Relaxed structures from a DFT study of these cases:
- a 2-atom Mo cluster on α-cristobalite SiO2(101) with 4.9 single silanols per nm²
- a single Mo adatom on α-cristobalite SiO2(101) with 4.9 single silanols per nm²
- a 3-atom Mo cluster on α-cristobalite SiO2(101) with 4.9 single silanols per nm²
- a 4-atom Mo cluster on α-cristobalite SiO2(101) with 4.9 single silanols per nm²
- a 5-atom Mo cluster on α-cristobalite SiO2(101) with 4.9 single silanols per nm²
- a 6-atom Mo cluster on α-cristobalite SiO2(101) with 4.9 single silanols per nm²

They can include metastable forms and reference structures, such as a clean host or a free molecule. Learned potentials proposed many of the starting structures, and made any amorphous part.

A slab (H16Mo3O64Si32, net moment 2 μB), relaxed in r2SCAN+rVV10 with the first 40 atoms held:
115
Lattice="12.8567 0 0 -2.0524 12.6918 0 0 0 26.8" pbc="T T F"
H 7.08 2.814 2
H 3.353 5.987 2
H -0.375 9.16 2
H 8.755 12.333 2
H 1.73 0.184 2.474
H 10.859 3.357 2.474
H 7.132 6.53 2.474
H 3.405 9.703 2.474
O 5.86 1.102 3.332
O 2.133 4.275 3.332
O 11.262 7.448 3.332
O 7.535 10.621 3.332
Si 6.589 2.542 3.355
Si 2.862 5.715 3.355
Si -0.866 8.888 3.355
Si 8.264 12.061 3.355
Si 2.254 0.294 3.843
O 9.267 0.518 3.774
Si 11.383 3.467 3.843
O 5.539 3.691 3.774
Si 7.656 6.64 3.843
O 1.812 6.864 3.774
Si 3.929 9.813 3.843
O 10.941 10.037 3.774
O 0 2.816 3.898
O 9.129 5.989 3.898
O 5.402 9.162 3.898
O 1.675 12.335 3.898
Si 5.232 0.017 4.345
O 2.383 1.84 4.29
Si 1.505 3.19 4.345
O 11.512 5.013 4.29
Si 10.634 6.363 4.345
O 7.785 8.186 4.29
Si 6.907 9.536 4.345
O 4.058 11.359 4.29
O 7.806 2.578 4.414
O 4.078 5.75 4.414
O 0.351 8.923 4.414
O 9.48 12.096 4.414
Si 10.781 11.239 4.849
Si 9.105 1.717 4.853
O 10.405 2.676 4.865
Si 5.379 4.894 4.858
O 6.683 5.847 4.863
Si 1.647 8.063 4.851
O 2.952 9.017 4.864
O -0.775 12.196 4.864
O 5.248 0.653 5.829
O 1.53 3.833 5.822
O 10.634 7.009 5.824
O 6.948 10.177 5.821
O 8.915 1.13 6.348
O 1.409 7.483 6.338
O 10.605 10.662 6.349
O 5.204 4.348 6.37
O 0.054 2.18 7.226
O 5.46 8.519 7.202
Si 4.598 0.409 7.283
Si 0.85 3.59 7.259
O 9.217 5.344 7.275
Si 9.992 6.769 7.278
Si 6.258 9.924 7.253
O 1.766 11.681 7.266
O 3.587 1.621 7.629
O -0.165 4.8 7.588
O 8.958 7.96 7.638
O 5.249 11.141 7.571
Si 9.392 1.318 7.885
Si 5.656 4.568 7.914
Si 1.931 7.669 7.86
Si -1.757 10.894 7.874
O 3.402 7.032 8.011
O 10.873 0.727 8.124
O -0.301 10.263 8.136
O 7.132 3.952 8.164
O 2.066 9.232 8.241
O -1.639 12.46 8.236
O 9.501 2.891 8.251
O 5.779 6.133 8.305
O 5.767 0.428 8.402
Si 12.414 1.13 8.364
O 2.005 3.598 8.391
Si 8.689 4.269 8.365
O 11.168 6.804 8.382
Si 4.911 7.506 8.354
O 7.422 9.94 8.383
Si 1.253 10.619 8.387
Si -0.387 5.917 8.744
Si 8.769 9.132 8.735
O 8.352 0.533 8.839
Si 3.339 2.759 8.758
O 4.598 3.77 8.839
O 0.902 6.887 8.84
O 10.026 10.134 8.825
Si 5.023 12.229 8.751
O 5.07 8.309 9.75
O -0.227 1.806 9.829
O 8.971 4.912 9.862
O 1.476 11.263 9.863
O -0.786 5.187 10.145
O 4.69 11.462 10.143
H 0.669 1.752 10.188
O 2.984 2.077 10.192
H 9.887 4.894 10.192
O 8.583 8.377 10.184
H 4.985 10.544 10.229
H 2.375 11.213 10.214
H -0.349 4.358 10.368
H 3.474 1.294 10.462
H 5.354 7.751 10.552
Mo 7.679 6.384 11.044
H 8.918 8.769 11.001
Mo 5.609 5.828 12.054
Mo 7.526 6.249 13.131

A slab (H16Mo3O64Si32, net moment 2 μB), relaxed in r2SCAN+rVV10 with the first 40 atoms held:
115
Lattice="12.8567 0 0 -2.0524 12.6918 0 0 0 26.8" pbc="T T F"
H 7.08 2.814 2
H 3.353 5.987 2
H -0.375 9.16 2
H 8.755 12.333 2
H 1.73 0.184 2.474
H 10.859 3.357 2.474
H 7.132 6.53 2.474
H 3.405 9.703 2.474
O 5.86 1.102 3.332
O 2.133 4.275 3.332
O 11.262 7.448 3.332
O 7.535 10.621 3.332
Si 6.589 2.542 3.355
Si 2.862 5.715 3.355
Si -0.866 8.888 3.355
Si 8.264 12.061 3.355
Si 2.254 0.294 3.843
O 9.267 0.518 3.774
Si 11.383 3.467 3.843
O 5.539 3.691 3.774
Si 7.656 6.64 3.843
O 1.812 6.864 3.774
Si 3.929 9.813 3.843
O 10.941 10.037 3.774
O 0 2.816 3.898
O 9.129 5.989 3.898
O 5.402 9.162 3.898
O 1.675 12.335 3.898
Si 5.232 0.017 4.345
O 2.383 1.84 4.29
Si 1.505 3.19 4.345
O 11.512 5.013 4.29
Si 10.634 6.363 4.345
O 7.785 8.186 4.29
Si 6.907 9.536 4.345
O 4.058 11.359 4.29
O 7.806 2.578 4.414
O 4.078 5.75 4.414
O 0.351 8.923 4.414
O 9.48 12.096 4.414
Si 1.652 8.068 4.839
Si 9.106 1.719 4.853
O 10.406 2.679 4.863
Si 5.374 4.889 4.85
O 6.68 5.843 4.866
O 2.956 9.019 4.865
Si 10.776 11.237 4.853
O -0.776 12.19 4.862
O 5.296 0.653 5.824
O 1.514 3.832 5.83
O 10.667 6.976 5.84
O 6.918 10.187 5.821
O 5.144 4.308 6.339
O 1.468 7.469 6.328
O 10.56 10.657 6.344
O 8.936 1.148 6.352
O 1.733 11.732 7.222
Si 4.639 0.411 7.275
O 0.136 2.141 7.274
Si 0.914 3.557 7.3
O 9.222 5.337 7.298
Si 10.024 6.74 7.297
O 5.604 8.495 7.312
Si 6.316 9.954 7.295
O 3.647 1.643 7.591
O 9.027 7.954 7.645
O -0.107 4.756 7.704
O 5.263 11.11 7.669
Si 2.027 7.751 7.816
Si 9.431 1.334 7.885
Si 5.682 4.47 7.855
Si -1.741 10.832 7.858
O 7.149 3.812 7.988
O 3.477 7.074 8.015
O -0.272 10.18 7.98
O 10.909 0.725 8.098
O 2.158 9.314 8.14
O 5.843 6.033 8.243
O 9.541 2.9 8.289
Si 5.015 7.408 8.346
Si 1.244 10.642 8.316
O -1.616 12.394 8.251
O 5.783 0.383 8.413
Si 12.455 1.077 8.384
O 2.092 3.595 8.4
Si 8.66 4.247 8.351
O 11.197 6.726 8.419
O 7.521 10.001 8.368
O 8.384 0.567 8.833
Si 3.4 2.719 8.772
Si -0.292 5.952 8.761
O 0.943 7.022 8.799
Si 8.801 9.105 8.767
Si 5.067 12.247 8.825
O 4.671 3.721 8.866
O 10.108 10.049 8.854
O 8.787 4.967 9.81
O 1.43 11.318 9.773
O -0.218 1.731 9.861
O 5.16 8.008 9.879
H 6.045 8.314 10.14
H 0.678 1.715 10.225
O 3.054 1.967 10.168
O 8.384 8.421 10.184
H 3.43 1.09 10.313
O -0.247 5.488 10.326
O 4.984 11.627 10.304
H 8.826 7.604 10.436
H 1.595 10.67 10.517
H 8.569 4.444 10.585
H -0.459 4.587 10.588
H 4.298 10.998 10.576
Mo 1.514 7.254 11.141
Mo 3.64 7.735 11.669
Mo 2.288 9.168 12.417

A slab (H16Mo3O64Si32), relaxed in r2SCAN+rVV10 with the first 40 atoms held:
115
Lattice="12.8567 0 0 -2.0524 12.6918 0 0 0 26.8" pbc="T T F"
H 7.08 2.814 2
H 3.353 5.987 2
H -0.375 9.16 2
H 8.755 12.333 2
H 1.73 0.184 2.474
H 10.859 3.357 2.474
H 7.132 6.53 2.474
H 3.405 9.703 2.474
O 5.86 1.102 3.332
O 2.133 4.275 3.332
O 11.262 7.448 3.332
O 7.535 10.621 3.332
Si 6.589 2.542 3.355
Si 2.862 5.715 3.355
Si -0.866 8.888 3.355
Si 8.264 12.061 3.355
Si 2.254 0.294 3.843
O 9.267 0.518 3.774
Si 11.383 3.467 3.843
O 5.539 3.691 3.774
Si 7.656 6.64 3.843
O 1.812 6.864 3.774
Si 3.929 9.813 3.843
O 10.941 10.037 3.774
O 0 2.816 3.898
O 9.129 5.989 3.898
O 5.402 9.162 3.898
O 1.675 12.335 3.898
Si 5.232 0.017 4.345
O 2.383 1.84 4.29
Si 1.505 3.19 4.345
O 11.512 5.013 4.29
Si 10.634 6.363 4.345
O 7.785 8.186 4.29
Si 6.907 9.536 4.345
O 4.058 11.359 4.29
O 7.806 2.578 4.414
O 4.078 5.75 4.414
O 0.351 8.923 4.414
O 9.48 12.096 4.414
Si 9.106 1.719 4.849
O 10.409 2.673 4.867
Si 5.38 4.896 4.851
O 6.683 5.848 4.864
Si 1.65 8.066 4.854
O 2.954 9.019 4.86
Si 10.776 11.234 4.852
O -0.781 12.195 4.863
O 1.495 3.816 5.83
O 10.656 7.006 5.823
O 6.993 10.185 5.81
O 5.224 0.643 5.851
O 8.905 1.138 6.343
O 1.472 7.48 6.347
O 10.548 10.64 6.333
O 5.207 4.345 6.363
O 5.5 8.502 7.161
Si 6.298 9.907 7.225
O 1.654 11.693 7.212
Si 4.553 0.364 7.301
O 0.078 2.182 7.342
Si 0.853 3.603 7.289
O 9.267 5.308 7.254
Si 10.005 6.75 7.272
O 5.273 11.117 7.516
O -0.15 4.814 7.64
O 8.956 7.928 7.617
O 3.622 1.619 7.748
Si 9.4 1.32 7.872
Si 5.719 4.577 7.883
Si 1.959 7.736 7.875
Si 11.067 10.811 7.859
O -0.337 10.162 8.039
O 10.863 0.677 8.091
O 7.176 3.941 8.127
O 3.437 7.116 8.11
O 2.073 9.297 8.224
O -1.672 12.381 8.234
O 9.528 2.876 8.274
O 5.831 6.139 8.274
Si 4.977 7.507 8.337
O 5.722 0.258 8.443
Si 12.407 1.059 8.379
O 2.056 3.644 8.367
Si 8.731 4.276 8.389
O 11.167 6.806 8.395
O 7.418 9.927 8.386
Si 1.175 10.65 8.399
Si 5.069 12.181 8.705
O 8.34 0.533 8.815
Si 3.391 2.842 8.776
Si -0.359 5.967 8.766
O 0.927 6.936 8.834
Si 8.738 9.064 8.755
O 10.01 10.054 8.828
O 4.666 3.819 8.851
O 5.212 8.274 9.764
O 1.359 11.325 9.808
O -0.194 1.705 9.86
O 8.951 4.939 9.857
H 5.07 10.365 10.096
O 4.878 11.321 10.106
H 9.849 4.897 10.213
O -0.72 5.306 10.209
H 6.085 8.15 10.165
O 8.362 8.378 10.181
O 3.148 2.375 10.34
H 8.831 7.582 10.447
H 2.335 1.889 10.539
H 12.396 1.179 10.618
H -0.082 4.72 10.624
Mo 2.893 11.968 10.998
Mo 4.904 1.566 11.556
H 2.75 10.858 12.375
Mo 4.64 0.134 13.04

A slab (H16Mo3O64Si32), relaxed in PBEsol with the first 40 atoms held:
115
Lattice="12.8567 0 0 -2.0524 12.6918 0 0 0 26.8" pbc="T T F"
H 7.08 2.814 2
H 3.353 5.987 2
H -0.375 9.16 2
H 8.755 12.333 2
H 1.73 0.184 2.474
H 10.859 3.357 2.474
H 7.132 6.53 2.474
H 3.405 9.703 2.474
O 5.86 1.102 3.332
O 2.133 4.275 3.332
O 11.262 7.448 3.332
O 7.535 10.621 3.332
Si 6.589 2.542 3.355
Si 2.862 5.715 3.355
Si -0.866 8.888 3.355
Si 8.264 12.061 3.355
Si 2.254 0.294 3.843
O 9.267 0.518 3.774
Si 11.383 3.467 3.843
O 5.539 3.691 3.774
Si 7.656 6.64 3.843
O 1.812 6.864 3.774
Si 3.929 9.813 3.843
O 10.941 10.037 3.774
O 0 2.816 3.898
O 9.129 5.989 3.898
O 5.402 9.162 3.898
O 1.675 12.335 3.898
Si 5.232 0.017 4.345
O 2.383 1.84 4.29
Si 1.505 3.19 4.345
O 11.512 5.013 4.29
Si 10.634 6.363 4.345
O 7.785 8.186 4.29
Si 6.907 9.536 4.345
O 4.058 11.359 4.29
O 7.806 2.578 4.414
O 4.078 5.75 4.414
O 0.351 8.923 4.414
O 9.48 12.096 4.414
Si 9.104 1.719 4.864
O 10.418 2.666 4.886
Si 5.377 4.893 4.857
O 6.689 5.843 4.884
Si 1.656 8.064 4.864
O 2.958 9.028 4.878
Si 10.781 11.234 4.874
O -0.77 12.195 4.881
O 5.236 0.669 5.837
O 1.457 3.818 5.834
O 6.973 10.201 5.817
O 10.728 6.963 5.853
O 8.855 1.171 6.374
O 5.136 4.331 6.362
O 1.511 7.481 6.369
O 10.606 10.665 6.389
O 5.616 8.435 7.199
Si 4.643 0.366 7.311
Si 0.907 3.588 7.338
O 9.372 5.216 7.255
Si 10.13 6.66 7.331
Si 6.353 9.881 7.27
O 1.803 11.643 7.259
O 0.254 2.101 7.464
O 9.04 7.835 7.633
O 5.286 11.039 7.645
O 3.613 1.537 7.778
O -0.142 4.723 7.77
Si 9.414 1.29 7.895
O 7.206 3.823 7.932
Si 5.747 4.505 7.857
Si 2.035 7.672 7.896
Si 11.105 10.796 7.938
O 10.903 0.665 7.959
O 3.535 7.079 8.137
O -0.259 10.204 8.142
O 2.22 3.715 8.296
O 5.916 6.05 8.302
O 2.155 9.244 8.295
O 5.842 0.388 8.402
O 9.546 2.834 8.404
Si 8.703 4.239 8.371
Si 5.088 7.445 8.381
O 7.533 9.909 8.379
Si 1.284 10.604 8.408
O -1.656 12.345 8.409
Si 12.4 1.028 8.461
O 11.231 6.707 8.523
Si 3.452 2.801 8.77
Si 8.804 8.969 8.768
Si 5.077 12.172 8.788
O 8.428 0.452 8.882
O 4.777 3.709 8.897
O 1.054 6.846 8.885
O 10.098 9.944 8.891
Si -0.47 5.668 9.12
H 11.142 3.583 9.461
O 8.718 4.968 9.835
O 5.337 8.162 9.835
O 11.314 4.421 9.949
O 1.488 11.299 9.878
O 12.269 1.602 9.98
H 6.28 8.153 10.122
H 9.65 4.89 10.182
H 8.605 7.295 10.237
O 8.351 8.238 10.168
H 2.419 11.323 10.184
O 4.683 11.455 10.207
O 3.076 2.249 10.309
H 4.996 10.537 10.315
H 2.966 1.281 10.404
H 0.206 1.91 10.494
Mo 1.388 5.772 10.733
Mo 0.037 4.244 11.559
Mo 2.115 3.747 11.757

A slab (H16Mo3O64Si32), relaxed in rev-vdW-DF2 with the first 40 atoms held:
115
Lattice="12.8567 0 0 -2.0524 12.6918 0 0 0 26.8" pbc="T T F"
H 7.08 2.814 2
H 3.353 5.987 2
H -0.375 9.16 2
H 8.755 12.333 2
H 1.73 0.184 2.474
H 10.859 3.357 2.474
H 7.132 6.53 2.474
H 3.405 9.703 2.474
O 5.86 1.102 3.332
O 2.133 4.275 3.332
O 11.262 7.448 3.332
O 7.535 10.621 3.332
Si 6.589 2.542 3.355
Si 2.862 5.715 3.355
Si -0.866 8.888 3.355
Si 8.264 12.061 3.355
Si 2.254 0.294 3.843
O 9.267 0.518 3.774
Si 11.383 3.467 3.843
O 5.539 3.691 3.774
Si 7.656 6.64 3.843
O 1.812 6.864 3.774
Si 3.929 9.813 3.843
O 10.941 10.037 3.774
O 0 2.816 3.898
O 9.129 5.989 3.898
O 5.402 9.162 3.898
O 1.675 12.335 3.898
Si 5.232 0.017 4.345
O 2.383 1.84 4.29
Si 1.505 3.19 4.345
O 11.512 5.013 4.29
Si 10.634 6.363 4.345
O 7.785 8.186 4.29
Si 6.907 9.536 4.345
O 4.058 11.359 4.29
O 7.806 2.578 4.414
O 4.078 5.75 4.414
O 0.351 8.923 4.414
O 9.48 12.096 4.414
Si 9.102 1.715 4.867
O 10.419 2.667 4.896
Si 5.375 4.889 4.862
O 6.689 5.842 4.893
Si 1.653 8.06 4.869
O 2.96 9.025 4.888
Si 10.781 11.232 4.875
O -0.768 12.196 4.892
O 5.244 0.683 5.835
O 1.473 3.837 5.832
O 6.968 10.203 5.823
O 10.717 6.967 5.86
O 8.85 1.13 6.364
O 5.124 4.3 6.358
O 1.484 7.461 6.367
O 10.598 10.638 6.381
O 5.644 8.419 7.223
Si 4.656 0.367 7.31
Si 0.917 3.598 7.336
O 9.364 5.22 7.278
Si 10.123 6.667 7.345
Si 6.358 9.88 7.284
O 1.843 11.624 7.253
O 0.255 2.108 7.43
O 9.038 7.847 7.667
O 5.273 11.024 7.67
O 3.597 1.515 7.781
Si 5.766 4.456 7.845
O -0.13 4.734 7.783
O 10.937 0.608 7.911
Si 9.448 1.25 7.873
O 7.222 3.754 7.887
Si 2.056 7.64 7.881
Si -1.711 10.778 7.914
O 3.552 7.006 8.057
O -0.222 10.152 8.081
O 2.219 3.704 8.319
O 5.955 6.008 8.278
O 2.217 9.218 8.274
O 5.858 0.407 8.404
Si 12.433 0.998 8.412
O 9.599 2.804 8.35
Si 8.713 4.185 8.356
Si 5.095 7.386 8.361
O 7.542 9.928 8.397
Si 1.317 10.563 8.383
O -1.578 12.339 8.353
O 11.228 6.709 8.541
Si 3.452 2.78 8.782
Si 8.824 9.002 8.793
Si 5.088 12.181 8.802
O 8.464 0.432 8.884
O 4.792 3.676 8.897
O 1.073 6.855 8.902
O 10.131 9.966 8.896
Si -0.465 5.674 9.14
H 11.209 3.559 9.496
O 5.265 8.064 9.849
O 12.279 1.559 9.941
O 8.669 4.848 9.852
O 1.467 11.251 9.869
O 11.35 4.403 9.982
H 9.572 4.802 10.247
H 6.18 8.047 10.199
O 8.396 8.321 10.228
H 2.378 11.265 10.223
O 4.687 11.501 10.242
O 3.075 2.238 10.326
H 3.005 1.269 10.446
H 8.765 7.44 10.41
H 5.058 10.621 10.426
H 0.206 1.841 10.468
Mo 1.385 5.82 10.796
Mo 0.033 4.286 11.656
Mo 2.126 3.793 11.825

A slab (H16Mo3O64Si32, net moment 2 μB), relaxed in PBEsol with the first 40 atoms held:
115
Lattice="12.8567 0 0 -2.0524 12.6918 0 0 0 26.8" pbc="T T F"
H 7.08 2.814 2
H 3.353 5.987 2
H -0.375 9.16 2
H 8.755 12.333 2
H 1.73 0.184 2.474
H 10.859 3.357 2.474
H 7.132 6.53 2.474
H 3.405 9.703 2.474
O 5.86 1.102 3.332
O 2.133 4.275 3.332
O 11.262 7.448 3.332
O 7.535 10.621 3.332
Si 6.589 2.542 3.355
Si 2.862 5.715 3.355
Si -0.866 8.888 3.355
Si 8.264 12.061 3.355
Si 2.254 0.294 3.843
O 9.267 0.518 3.774
Si 11.383 3.467 3.843
O 5.539 3.691 3.774
Si 7.656 6.64 3.843
O 1.812 6.864 3.774
Si 3.929 9.813 3.843
O 10.941 10.037 3.774
O 0 2.816 3.898
O 9.129 5.989 3.898
O 5.402 9.162 3.898
O 1.675 12.335 3.898
Si 5.232 0.017 4.345
O 2.383 1.84 4.29
Si 1.505 3.19 4.345
O 11.512 5.013 4.29
Si 10.634 6.363 4.345
O 7.785 8.186 4.29
Si 6.907 9.536 4.345
O 4.058 11.359 4.29
O 7.806 2.578 4.414
O 4.078 5.75 4.414
O 0.351 8.923 4.414
O 9.48 12.096 4.414
Si 9.107 1.716 4.868
O 10.41 2.678 4.881
Si 5.381 4.89 4.876
O 6.688 5.848 4.879
Si 1.649 8.062 4.87
O 2.958 9.017 4.88
Si 10.786 11.241 4.861
O -0.768 12.2 4.879
O 5.25 0.659 5.833
O 1.541 3.845 5.822
O 10.611 7 5.841
O 6.948 10.162 5.837
O 8.924 1.137 6.377
O 5.215 4.337 6.397
O 1.404 7.506 6.376
O 10.623 10.689 6.381
O -0.01 2.227 7.214
Si 0.826 3.621 7.25
O 5.409 8.538 7.246
Si 4.581 0.422 7.285
O 9.139 5.393 7.342
Si 9.959 6.799 7.305
Si 6.231 9.934 7.27
O 1.749 11.686 7.272
O -0.183 4.855 7.54
O 5.233 11.179 7.549
O 3.553 1.637 7.606
O 8.957 8.028 7.661
Si 9.365 1.346 7.932
Si 1.892 7.692 7.921
Si -1.767 10.967 7.916
Si 5.618 4.578 7.964
O 3.363 7.059 8.109
O 10.85 0.773 8.23
O 9.464 2.927 8.289
O 7.09 3.965 8.292
O 5.738 6.148 8.329
O 2.023 9.257 8.323
O -0.322 10.332 8.252
O -1.642 12.54 8.27
O 5.744 0.464 8.42
Si 12.398 1.208 8.408
O 1.966 3.624 8.404
O 11.134 6.832 8.42
Si 4.885 7.529 8.428
O 7.38 9.97 8.427
Si 8.65 4.307 8.45
Si 1.249 10.672 8.455
Si 3.29 2.751 8.764
Si -0.426 5.913 8.752
Si 8.756 9.199 8.765
Si 4.99 12.238 8.761
O 8.322 0.547 8.888
O 4.549 3.767 8.882
O 0.856 6.896 8.898
O 9.993 10.232 8.867
O 5.074 8.326 9.834
O -0.179 1.934 9.851
O 1.544 11.37 9.903
O 9.047 4.916 9.955
H 0.76 1.896 10.144
O 11.985 5.088 10.102
O 4.607 11.428 10.128
O 2.883 2.009 10.168
H -0.498 4.19 10.219
H 10.021 4.909 10.168
H 4.901 10.491 10.191
H 2.486 11.336 10.184
H 3.266 1.127 10.333
O 8.615 8.493 10.259
H 5.576 7.806 10.569
H 9.145 8.823 11.019
Mo 8.053 6.519 11.121
Mo 6.2 6.185 12.409
Mo 8.079 6.486 13.345

A slab (H16Mo3O64Si32, net moment 2 μB), relaxed in rev-vdW-DF2 with the first 40 atoms held:
115
Lattice="12.8567 0 0 -2.0524 12.6918 0 0 0 26.8" pbc="T T F"
H 7.08 2.814 2
H 3.353 5.987 2
H -0.375 9.16 2
H 8.755 12.333 2
H 1.73 0.184 2.474
H 10.859 3.357 2.474
H 7.132 6.53 2.474
H 3.405 9.703 2.474
O 5.86 1.102 3.332
O 2.133 4.275 3.332
O 11.262 7.448 3.332
O 7.535 10.621 3.332
Si 6.589 2.542 3.355
Si 2.862 5.715 3.355
Si -0.866 8.888 3.355
Si 8.264 12.061 3.355
Si 2.254 0.294 3.843
O 9.267 0.518 3.774
Si 11.383 3.467 3.843
O 5.539 3.691 3.774
Si 7.656 6.64 3.843
O 1.812 6.864 3.774
Si 3.929 9.813 3.843
O 10.941 10.037 3.774
O 0 2.816 3.898
O 9.129 5.989 3.898
O 5.402 9.162 3.898
O 1.675 12.335 3.898
Si 5.232 0.017 4.345
O 2.383 1.84 4.29
Si 1.505 3.19 4.345
O 11.512 5.013 4.29
Si 10.634 6.363 4.345
O 7.785 8.186 4.29
Si 6.907 9.536 4.345
O 4.058 11.359 4.29
O 7.806 2.578 4.414
O 4.078 5.75 4.414
O 0.351 8.923 4.414
O 9.48 12.096 4.414
Si 9.105 1.713 4.872
O 10.413 2.678 4.891
Si 5.38 4.888 4.878
O 6.69 5.848 4.89
Si 1.648 8.059 4.872
O 2.96 9.017 4.891
Si 10.784 11.237 4.866
O -0.766 12.198 4.89
O 5.25 0.664 5.837
O 1.534 3.845 5.829
O 10.621 7.016 5.838
O 6.95 10.178 5.836
O 8.909 1.116 6.374
O 5.204 4.313 6.391
O 1.398 7.477 6.369
O 10.602 10.651 6.373
O 0.033 2.193 7.242
O 5.438 8.522 7.232
Si 4.588 0.423 7.297
Si 0.839 3.609 7.271
O 9.19 5.355 7.318
Si 9.975 6.787 7.303
Si 6.241 9.934 7.272
O 1.766 11.677 7.286
O 3.553 1.632 7.632
O -0.19 4.827 7.585
O 5.226 11.163 7.576
O 8.935 7.986 7.675
Si 9.4 1.306 7.919
Si 5.658 4.546 7.947
Si 1.934 7.66 7.901
Si -1.742 10.9 7.902
O 3.403 6.995 8.05
O 10.882 0.691 8.162
O 7.132 3.904 8.225
O -0.292 10.236 8.176
O 9.538 2.89 8.278
O 5.809 6.121 8.307
O 2.099 9.229 8.287
O -1.591 12.475 8.254
O 5.755 0.466 8.434
Si 12.425 1.134 8.4
O 1.988 3.632 8.422
Si 8.692 4.259 8.416
O 11.151 6.837 8.422
Si 4.919 7.486 8.395
O 7.396 9.967 8.43
Si 1.267 10.617 8.431
Si 3.314 2.76 8.789
Si -0.406 5.923 8.775
Si 8.758 9.168 8.779
Si 5.004 12.24 8.784
O 8.351 0.536 8.895
O 4.591 3.761 8.892
O 0.896 6.888 8.9
O 10.026 10.171 8.875
O 5.073 8.276 9.813
O -0.215 1.814 9.875
O 9.023 4.882 9.933
O 1.487 11.278 9.913
H 0.7 1.77 10.222
O 2.923 2.05 10.216
H 9.976 4.857 10.204
O 12.016 5.16 10.165
O 4.641 11.455 10.173
O 8.593 8.466 10.279
H 4.957 10.532 10.266
H 2.403 11.234 10.256
H -0.389 4.327 10.393
H 3.39 1.233 10.464
H 5.498 7.752 10.577
H 9.155 8.786 11.017
Mo 7.975 6.452 11.157
Mo 6.092 6.027 12.412
Mo 7.973 6.333 13.381

A slab (H16Mo4O64Si32), relaxed in r2SCAN+rVV10 with the first 40 atoms held:
116
Lattice="12.8567 0 0 -2.0524 12.6918 0 0 0 26.8" pbc="T T F"
H 7.08 2.814 2
H 3.353 5.987 2
H -0.375 9.16 2
H 8.755 12.333 2
H 1.73 0.184 2.474
H 10.859 3.357 2.474
H 7.132 6.53 2.474
H 3.405 9.703 2.474
O 5.86 1.102 3.332
O 2.133 4.275 3.332
O 11.262 7.448 3.332
O 7.535 10.621 3.332
Si 6.589 2.542 3.355
Si 2.862 5.715 3.355
Si -0.866 8.888 3.355
Si 8.264 12.061 3.355
Si 2.254 0.294 3.843
O 9.267 0.518 3.774
Si 11.383 3.467 3.843
O 5.539 3.691 3.774
Si 7.656 6.64 3.843
O 1.812 6.864 3.774
Si 3.929 9.813 3.843
O 10.941 10.037 3.774
O 0 2.816 3.898
O 9.129 5.989 3.898
O 5.402 9.162 3.898
O 1.675 12.335 3.898
Si 5.232 0.017 4.345
O 2.383 1.84 4.29
Si 1.505 3.19 4.345
O 11.512 5.013 4.29
Si 10.634 6.363 4.345
O 7.785 8.186 4.29
Si 6.907 9.536 4.345
O 4.058 11.359 4.29
O 7.806 2.578 4.414
O 4.078 5.75 4.414
O 0.351 8.923 4.414
O 9.48 12.096 4.414
Si 5.37 4.892 4.827
Si 1.653 8.069 4.84
Si 9.102 1.719 4.854
O 10.406 2.674 4.866
O 6.677 5.845 4.868
O 2.959 9.019 4.866
Si 10.781 11.238 4.854
O -0.772 12.189 4.865
O 5.216 0.687 5.824
O 1.578 3.847 5.809
O 10.712 6.961 5.854
O 6.914 10.101 5.859
O 8.908 1.138 6.349
O 5.096 4.255 6.273
O 1.471 7.493 6.337
O 10.605 10.652 6.353
O 0.356 2.001 7.193
Si 4.767 0.363 7.348
Si 1.071 3.445 7.281
O 9.409 5.229 7.308
Si 10.177 6.642 7.343
O 2.101 11.547 7.294
Si 6.468 9.834 7.384
O 7.297 3.707 7.63
O 5.803 8.373 7.555
Si 5.801 4.309 7.708
O -0.03 4.568 7.709
O 11.034 0.659 7.842
Si 9.549 1.27 7.833
O 3.6 6.969 7.846
Si 2.12 7.61 7.809
O 9.16 7.809 7.79
Si -1.606 10.798 7.834
O 5.398 10.949 7.825
O -0.108 10.2 7.869
O 3.702 1.375 7.978
O 5.971 5.86 8.187
O 6.073 0.418 8.301
Si 12.537 1.023 8.302
O 9.643 2.81 8.318
O 2.285 3.507 8.33
Si 8.718 4.127 8.271
O 2.226 9.133 8.323
Si 1.401 10.526 8.327
O -1.532 12.329 8.316
O 11.38 6.599 8.444
Si 5.095 7.193 8.389
O 7.751 9.941 8.357
O 4.929 3.46 8.748
Si -0.13 5.774 8.764
O 1.159 6.745 8.783
Si 9.004 9.043 8.827
Si 5.244 12.211 8.82
O 8.63 0.427 8.861
O 10.348 9.928 8.862
Si 3.43 2.563 9.125
O 12.531 1.737 9.755
O 8.574 4.665 9.8
O 1.38 11.18 9.826
H 8.088 5.483 9.954
O 5.05 7.585 10.009
H 2.573 0.496 10.097
O 2.317 1.433 10.137
H 0.578 1.693 10.142
O -0.015 5.175 10.3
H 5.785 8.122 10.339
O 8.624 8.477 10.306
H 2.213 11.162 10.309
O 4.92 11.6 10.297
H -0.47 4.346 10.498
Mo 2.392 4.88 10.688
Mo 5.155 3.977 10.944
H 9.328 8.326 10.938
H 5.054 12.18 11.05
Mo 3.167 2.991 11.536
Mo 4.248 5.909 11.454
